Relaxed surfaces of BaPb4O5 (P4/n)

Miller indices refer to the conventional cell with roughly a = 9.1 Å, c = 5.0 Å. A slab's termination, or an adsorbate's site, needn't be the most stable one. Unless it was free, the lattice is the bulk crystal's, which may come from another functional.

A (001) slab (4 Ba, 20 O and 16 Pb atoms), relaxed in r2SCAN:
40
Lattice="9.1298 0 0 0 9.1298 0 0 0 23.9393" pbc="T T F"
Ba 4.565 0 7.95
Pb 0.883 1.856 8.185
Pb 6.421 3.682 8.185
Pb 2.709 5.448 8.185
Pb 8.247 7.274 8.185
O 0 0 9.325
O 2.659 0.935 9.297
O 5.5 1.906 9.297
O 8.198 2.646 9.331
O 1.919 3.634 9.331
O 4.565 4.565 9.325
O 7.211 5.496 9.331
O 0.931 6.484 9.331
O 3.63 7.224 9.297
O 6.471 8.195 9.297
Pb 7.303 0.88 10.441
Pb 3.685 2.738 10.441
Pb 5.445 6.391 10.441
Pb 1.827 8.25 10.441
Ba 0 4.565 10.731
Ba 4.565 0 13.208
Pb 0.88 1.827 13.498
Pb 6.391 3.685 13.498
Pb 2.738 5.445 13.498
Pb 8.25 7.303 13.498
O 0 0 14.614
O 2.646 0.931 14.608
O 5.496 1.919 14.608
O 8.195 2.659 14.642
O 1.906 3.63 14.642
O 4.565 4.565 14.614
O 7.224 5.5 14.642
O 0.935 6.471 14.642
O 3.634 7.211 14.608
O 6.484 8.198 14.608
Pb 7.274 0.883 15.754
Pb 3.682 2.709 15.754
Pb 5.448 6.421 15.754
Pb 1.856 8.247 15.754
Ba 0 4.565 15.989
